Relaxed structures from a DFT study of these cases:
- Mo(C6H6)2 adsorbed on a full inhibitor layer of butanethiol (bound by BuSH → C4H9* + S* + ½ H2; 2.7 per nm²) on bare W(110)
- the reaction Mo(C6H6)2 → Mo(C6H6)* + C6H6* at a full inhibitor layer of butanethiol (bound by BuSH → C4H9* + S* + ½ H2; 2.7 per nm²) on bare W(110)
- the reaction Mo(C6H6)2 → C12H11Mo* + H* (by C-H scission) at a full inhibitor layer of butanethiol (bound by BuSH → C4H9* + S* + ½ H2; 2.7 per nm²) on bare W(110)
- the reaction [S]* + Mo(C6H6)2 → [S]Mo(C6H6)* + C6H6 at a full inhibitor layer of butanethiol (bound by BuSH → C4H9* + S* + ½ H2; 2.7 per nm²) on bare W(110)
- Mo(C6H6)2 adsorbed on a full inhibitor layer of butanethiol (bound by BuSH → C4H9* + S* + ½ H2; 2.7 per nm²), less one molecule per cell, on bare W(110)
- the reaction Mo(C6H6)2 → C12H11Mo* + H* (by C-H scission) at a full inhibitor layer of butanethiol (bound by BuSH → C4H9* + S* + ½ H2; 2.7 per nm²), less one molecule per cell, on bare W(110)

They can include metastable forms and reference structures, such as a clean host or a free molecule. Learned potentials proposed many of the starting structures, and made any amorphous part.

A slab (C12H27S3W84), relaxed in r2SCAN+rVV10 with the first 42 atoms held:
126
Lattice="12.9382 0 0 -5.9863 11.47 0 0 0 25" pbc="T T F"
W 3.862 0.273 6
W 11.586 0.819 6
W 6.373 1.365 6
W 1.159 1.912 6
W 8.883 2.458 6
W 3.669 3.004 6
W -1.545 3.55 6
W 6.179 4.096 6
W 0.965 4.643 6
W 8.69 5.189 6
W 3.476 5.735 6
W -1.738 6.281 6
W 5.986 6.827 6
W 0.772 7.374 6
W 8.497 7.92 6
W 3.283 8.466 6
W -1.931 9.012 6
W 5.793 9.558 6
W 0.579 10.104 6
W -4.635 10.651 6
W 3.09 11.197 6
W 0 0 8.235
W 7.724 0.546 8.235
W 2.51 1.092 8.235
W 10.235 1.639 8.235
W 5.021 2.185 8.235
W -0.193 2.731 8.235
W 7.531 3.277 8.235
W 2.317 3.823 8.235
W 10.042 4.37 8.235
W 4.828 4.916 8.235
W -0.386 5.462 8.235
W 7.338 6.008 8.235
W 2.124 6.554 8.235
W -3.09 7.101 8.235
W 4.635 7.647 8.235
W -0.579 8.193 8.235
W 7.145 8.739 8.235
W 1.931 9.285 8.235
W -3.283 9.832 8.235
W 4.441 10.378 8.235
W -0.772 10.924 8.235
W -1.546 3.543 10.433
W 5.976 6.842 10.434
W 3.872 0.248 10.453
W 11.597 0.824 10.479
W 6.382 1.372 10.468
W 1.169 1.908 10.476
W 8.884 2.475 10.479
W 3.675 2.993 10.471
W 6.179 4.108 10.482
W 0.972 4.635 10.464
W 8.683 5.202 10.486
W 3.474 5.739 10.482
W -1.746 6.277 10.501
W 0.774 7.368 10.492
W 8.485 7.93 10.478
W 3.275 8.466 10.475
W -1.942 8.993 10.482
W 5.794 9.567 10.48
W 0.58 10.104 10.463
W -4.634 10.659 10.493
W 3.096 11.207 10.48
W 7.707 0.545 12.613
W 2.576 1.098 12.64
W 5.049 2.202 12.62
W -0.232 2.787 12.636
W 10.075 4.297 12.646
W 4.816 4.883 12.615
W 4.643 7.675 12.648
W 7.136 8.706 12.639
W 4.435 10.423 12.632
W -0.781 10.928 12.596
W 0.05 0.013 12.68
W 10.249 1.638 12.722
W 7.511 3.258 12.675
W 2.35 3.843 12.654
W -0.405 5.463 12.654
W 7.292 6.046 12.658
W 2.138 6.554 12.716
W -3.121 7.1 12.705
W -0.566 8.248 12.661
W 1.94 9.291 12.665
W -3.301 9.827 12.733
S 1.398 2.312 14.378
S 8.465 4.808 14.384
S -1.407 6.837 14.413
C 2.972 7.812 14.394
C -4.971 9.929 14.422
C 10.86 0.212 14.51
H 9.889 2.256 14.593
H 1.723 5.966 14.641
H 4.068 7.934 14.667
H 2.535 8.81 14.699
H -2.699 9.819 14.668
H -5.526 10.839 14.74
H 7.326 9.079 14.786
H 4.438 10.683 14.795
H 11.881 0.224 14.909
C 10.105 1.322 15.233
C 2.369 6.712 15.252
C -3.682 9.955 15.252
H 9.102 0.981 15.507
H 3.163 6.063 15.63
H -3.55 10.955 15.674
H 0.684 7.84 15.934
H -3.731 7.903 15.885
H -1.112 2.278 16.077
C -3.628 8.891 16.344
C 10.857 1.909 16.427
H 0.231 5.401 16.437
C 1.45 7.19 16.367
H -1.47 8.861 16.511
H 10.303 2.78 16.79
H 2.045 7.807 17.049
H -4.498 9.033 16.995
C 0.809 6.032 17.117
H 11.62 0.033 17.222
C -2.344 8.975 17.156
C 11.037 0.897 17.55
H 1.566 5.405 17.593
H -2.263 9.94 17.663
H 10.071 0.53 17.906
H 0.131 6.393 17.892
H -2.305 8.19 17.912
H 11.559 1.344 18.398

A slab (C24H39MoS3W84), relaxed in r2SCAN+rVV10 with the first 42 atoms held:
151
Lattice="12.9382 0 0 -5.9863 11.47 0 0 0 27.5" pbc="T T F"
W 3.862 0.273 6
W 11.586 0.819 6
W 6.373 1.365 6
W 1.159 1.912 6
W 8.883 2.458 6
W 3.669 3.004 6
W -1.545 3.55 6
W 6.179 4.096 6
W 0.965 4.643 6
W 8.69 5.189 6
W 3.476 5.735 6
W -1.738 6.281 6
W 5.986 6.827 6
W 0.772 7.374 6
W 8.497 7.92 6
W 3.283 8.466 6
W -1.931 9.012 6
W 5.793 9.558 6
W 0.579 10.104 6
W -4.635 10.651 6
W 3.09 11.197 6
W 0 0 8.235
W 7.724 0.546 8.235
W 2.51 1.092 8.235
W 10.235 1.639 8.235
W 5.021 2.185 8.235
W -0.193 2.731 8.235
W 7.531 3.277 8.235
W 2.317 3.823 8.235
W 10.042 4.37 8.235
W 4.828 4.916 8.235
W -0.386 5.462 8.235
W 7.338 6.008 8.235
W 2.124 6.554 8.235
W -3.09 7.101 8.235
W 4.635 7.647 8.235
W -0.579 8.193 8.235
W 7.145 8.739 8.235
W 1.931 9.285 8.235
W -3.283 9.832 8.235
W 4.441 10.378 8.235
W -0.772 10.924 8.235
W -1.548 3.539 10.436
W 0.975 4.634 10.45
W 5.976 6.842 10.436
W 3.862 0.267 10.466
W 11.598 0.823 10.487
W 6.385 1.361 10.502
W 1.168 1.915 10.494
W 8.893 2.451 10.463
W 3.683 3.001 10.493
W 6.183 4.105 10.477
W 8.688 5.19 10.484
W 3.468 5.753 10.452
W -1.745 6.27 10.487
W 0.771 7.37 10.476
W 8.485 7.929 10.472
W 3.28 8.474 10.464
W -1.953 8.985 10.464
W 5.795 9.572 10.477
W 0.591 10.102 10.456
W -4.627 10.67 10.503
W 3.091 11.208 10.493
W -0.203 2.771 12.64
W 2.349 3.882 12.631
W 10.05 4.32 12.648
W -0.409 5.459 12.628
W 4.638 7.708 12.629
W -0.574 8.204 12.639
W 7.135 8.697 12.639
W 4.417 10.431 12.64
W -0.796 10.827 12.605
W 0.029 -0.001 12.677
W 7.664 0.568 12.739
W 2.6 1.106 12.726
W 10.247 1.641 12.71
W 5.022 2.233 12.747
W 7.539 3.265 12.695
W 4.826 4.93 12.658
W 7.308 6.054 12.676
W 2.145 6.542 12.68
W -3.127 7.11 12.693
W 1.968 9.269 12.664
W -3.314 9.82 12.732
H 0.294 9.472 13.732
C 5.632 0.413 14.321
S 1.41 2.486 14.403
S -1.441 6.751 14.398
C 2.983 7.794 14.371
C -4.942 9.883 14.437
C 10.956 0.201 14.478
S 8.483 4.838 14.472
C 4.477 1.289 14.642
H 10.152 2.316 14.608
Mo 6.167 4.077 14.63
H 1.787 5.911 14.598
H 4.08 7.906 14.645
H 2.557 8.795 14.689
H -2.666 9.854 14.652
H 11.993 0.151 14.844
H 7.353 9.031 14.785
H 4.484 10.707 14.808
H -5.482 10.798 14.754
H 3.557 0.741 14.906
C 6.809 0.455 15.156
C 10.324 1.365 15.236
C 2.377 6.693 15.222
H 1.465 11.046 15.208
C -3.647 9.904 15.256
C 4.783 2.474 15.463
H 9.321 1.102 15.561
H 3.179 6.075 15.638
H -3.564 10.883 15.736
H 3.933 3.073 15.791
H 0.609 7.742 15.815
H -3.571 7.834 15.84
H 7.162 7.157 15.879
H -0.737 2.023 16.042
C 6.911 1.421 16.163
C 5.942 2.419 16.32
H 10.723 3.981 16.277
H 0.268 5.294 16.336
C 1.393 7.144 16.288
C -3.507 8.817 16.315
C 11.178 1.871 16.398
H -1.346 8.91 16.386
H 5.696 9.057 16.524
C 6.359 7.014 16.589
H 7.724 1.378 16.88
H 6.866 4.958 16.923
C 10.654 3.165 17.001
C 0.787 5.961 17.029
H 1.921 7.804 16.984
C 5.533 8.072 16.952
H -4.354 8.9 17.004
C 6.152 5.753 17.138
C -2.195 8.956 17.073
H 11.218 1.076 17.154
H 5.965 3.021 17.222
H 9.604 3.077 17.297
H 1.564 5.378 17.533
H -2.146 9.913 17.599
H 0.065 6.289 17.779
H -2.077 8.157 17.807
H -1.707 3.451 17.883
C 4.505 7.869 17.864
C 5.104 5.542 18.034
H 3.871 8.697 18.158
C 4.281 6.601 18.395
H 4.936 4.56 18.462
H 3.472 6.444 19.099
